Relaxed structures from a DFT study of Si substituting for Al at the (101)[010] symmetric tilt grain boundary in θ-CuAl2

They can include metastable forms and reference structures, such as a clean host or a free molecule. Learned potentials proposed many of the starting structures, and made any amorphous part.

A bicrystal and its third vector (Al111Cu56Si), relaxed in r2SCAN:
168
Lattice="9.0021 -3.8423 -0.0014 6.0014 7.6847 0.0037 0.001 0.0121 26.464" pbc="T T T"
Al 10.079 0.081 0
Al 1.001 0.957 0
Al 7.002 0.956 -0.001
Cu 3.04 2.336 -0.001
Cu 9.041 2.335 0.001
Al 7.077 3.923 0.005
Al 13.077 3.921 0
Al 3.999 4.799 0.002
Al 10.005 4.798 0
Cu 6.04 6.178 0.004
Al 8.066 -1.408 1.563
Al 5.065 2.434 1.561
Al 11.068 2.434 1.561
Al 8.066 6.275 1.563
Cu 8.966 -3.803 1.952
Cu 5.965 0.038 1.951
Cu 11.966 0.037 1.953
Cu 8.968 3.878 1.952
Al 2.092 1.573 2.362
Al 8.095 1.57 2.36
Al 5.093 5.416 2.361
Al 11.098 5.414 2.361
Al 3.966 0.064 3.487
Al 9.965 0.068 3.498
Al 6.966 3.911 3.488
Al 12.966 3.909 3.493
Cu 8.999 -2.268 3.808
Cu 6 1.573 3.802
Cu 11.999 1.577 3.802
Cu 9.003 5.412 3.803
Al 6.961 -0.772 4.161
Al 3.96 3.071 4.162
Al 9.957 3.063 4.168
Al 6.966 6.91 4.161
Al 2.043 1.575 5.345
Al 8.036 1.57 5.37
Al 5.037 5.423 5.352
Al 11.048 5.422 5.352
Cu 3.01 -0.774 5.681
Cu 8.999 -0.766 5.693
Cu 6.001 3.078 5.676
Cu 11.997 3.076 5.688
Al 8.044 -3.105 6.028
Al 5.057 0.731 6.026
Al 11.042 0.736 6.031
Al 8.05 4.573 6.027
Al 6.983 -0.748 7.247
Al 3.969 3.083 7.207
Al 9.966 3.08 7.227
Al 6.974 6.925 7.21
Cu 3.015 0.745 7.544
Cu 9.003 0.726 7.594
Cu 6.012 4.592 7.55
Cu 12.011 4.598 7.559
Al 3.99 -1.591 7.89
Al 9.986 -1.622 7.861
Al 6.962 2.261 7.876
Al 12.992 2.254 7.875
Al 8.06 -3.121 9.046
Al 5.029 0.772 9.071
Al 11.09 0.78 9.055
Al 8.066 4.592 9.068
Cu 6.063 -1.569 9.438
Cu 2.987 2.266 9.432
Cu 6.033 6.082 9.441
Cu 9.014 2.225 9.454
Al 2.04 -0.059 9.744
Si 8.048 -0.057 9.749
Al 5.05 3.754 9.748
Al 11.054 3.769 9.744
Al 9.828 -1.504 10.815
Al 3.936 -1.57 10.854
Al 6.936 2.243 10.858
Al 12.938 2.263 10.87
Cu 6.109 -0.048 11.273
Cu 3.036 3.808 11.272
Cu 9.058 3.808 11.277
Cu 6.047 7.667 11.27
Al 6.909 -2.493 11.695
Al 3.965 1.415 11.663
Al 9.997 1.457 11.7
Al 6.961 5.258 11.671
Cu 8.966 -2.327 13.208
Al 5.015 -0.933 13.218
Al 10.991 -0.945 13.205
Al 1.942 -0.069 13.225
Cu 5.986 1.507 13.218
Cu 11.998 1.514 13.238
Al 8.011 2.901 13.225
Al 14.036 2.885 13.228
Al 4.944 3.761 13.227
Cu 8.985 5.362 13.221
Al 7.954 -0.069 13.335
Al 10.94 3.765 13.264
Al 6.953 -2.431 14.792
Al 3.953 1.417 14.776
Al 9.96 1.421 14.791
Al 6.962 5.266 14.789
Cu 6.045 -0.03 15.178
Cu 3.049 3.802 15.164
Cu 9.051 3.818 15.175
Cu 6.053 7.659 15.177
Al 3.926 -1.563 15.581
Al 9.925 -1.565 15.577
Al 6.925 2.277 15.584
Al 12.927 2.274 15.584
Al 2.049 -0.058 16.709
Al 8.053 -0.06 16.711
Al 5.051 3.78 16.713
Al 11.052 3.783 16.714
Cu 6.019 -1.568 17.026
Cu 3.016 2.275 17.021
Cu 9.019 2.276 17.025
Cu 6.018 6.116 17.026
Al 8.059 -3.062 17.384
Al 5.057 0.783 17.384
Al 11.057 0.779 17.381
Al 8.06 4.625 17.39
Al 3.978 -1.571 18.576
Al 9.978 -1.571 18.577
Al 6.978 2.27 18.58
Al 12.978 2.27 18.576
Cu 3.013 0.774 18.903
Cu 9.015 0.773 18.907
Cu 6.013 4.615 18.908
Cu 12.016 4.615 18.909
Al 3.971 3.112 19.249
Al 9.972 3.113 19.25
Al 6.972 6.955 19.249
Al 6.972 -0.729 19.251
Al 8.05 -3.08 20.436
Al 5.048 0.762 20.436
Al 11.049 0.763 20.437
Al 8.048 4.605 20.441
Cu 3.005 -0.74 20.778
Cu 9.007 -0.74 20.781
Cu 6.005 3.103 20.783
Cu 12.007 3.102 20.781
Al 2.042 1.605 21.108
Al 8.043 1.605 21.11
Al 5.043 5.448 21.113
Al 11.044 5.449 21.111
Al 6.963 -0.748 22.303
Al 3.962 3.094 22.304
Al 9.964 3.095 22.302
Al 6.963 6.937 22.305
Cu 9.003 -2.242 22.665
Cu 6.002 1.601 22.665
Cu 12.003 1.6 22.663
Cu 9.002 5.443 22.666
Al 3.97 0.092 22.971
Al 9.97 0.093 22.973
Al 6.97 3.935 22.975
Al 12.971 3.934 22.975
Al 2.096 1.598 24.102
Al 8.097 1.598 24.103
Al 5.096 5.441 24.106
Al 11.098 5.44 24.104
Cu 8.969 -3.78 24.517
Cu 5.967 0.062 24.516
Cu 11.969 0.062 24.514
Cu 8.968 3.904 24.517
Al 8.067 -1.384 24.904
Al 5.066 2.459 24.906
Al 11.07 2.458 24.905
Al 8.067 6.301 24.906
Cu 6.042 -1.495 26.461
Al 4.076 0.091 26.461

A bicrystal and its third vector (Al27Cu14Si), relaxed in r2SCAN:
42
Lattice="3.0007 3.8423 0.0072 -3.0007 3.8423 0.0005 0.0299 0.0267 26.442" pbc="T T T"
Al 1.078 3.909 0.011
Al -1.992 4.774 0.014
Cu 0.04 6.164 0.017
Al -0.934 2.421 1.582
Cu 2.966 3.865 1.98
Al -0.907 5.398 2.379
Al 0.958 3.892 3.515
Cu -0.009 1.557 3.829
Al -2.055 3.046 4.19
Al -0.968 5.401 5.378
Cu -0.013 3.063 5.707
Al 2.046 4.559 6.069
Al -2.02 3.078 7.276
Cu -0.005 4.573 7.597
Al 0.996 2.249 7.871
Al 2.079 4.6 9.025
Cu 0.032 6.082 9.47
Si -0.949 3.805 9.752
Al 0.865 2.353 10.779
Cu -2.891 3.862 11.219
Al 0.996 5.29 11.694
Cu 0.028 1.56 13.175
Al 2.039 2.949 13.161
Al -1.018 3.812 13.294
Al 1 5.305 14.757
Cu -2.929 3.852 15.131
Al 0.956 2.323 15.532
Al -0.919 3.824 16.669
Cu 0.05 6.154 16.992
Al 2.096 4.665 17.355
Al 1.015 2.303 18.547
Cu 0.053 4.646 18.875
Al -1.989 3.143 19.219
Al 2.094 4.631 20.411
Cu 0.052 3.13 20.756
Al -0.907 5.477 21.086
Al -1.991 3.113 22.28
Cu 0.054 1.622 22.645
Al 1.024 3.953 22.955
Al -0.847 5.459 24.091
Cu 0.023 0.08 24.502
Al -0.877 2.476 24.89
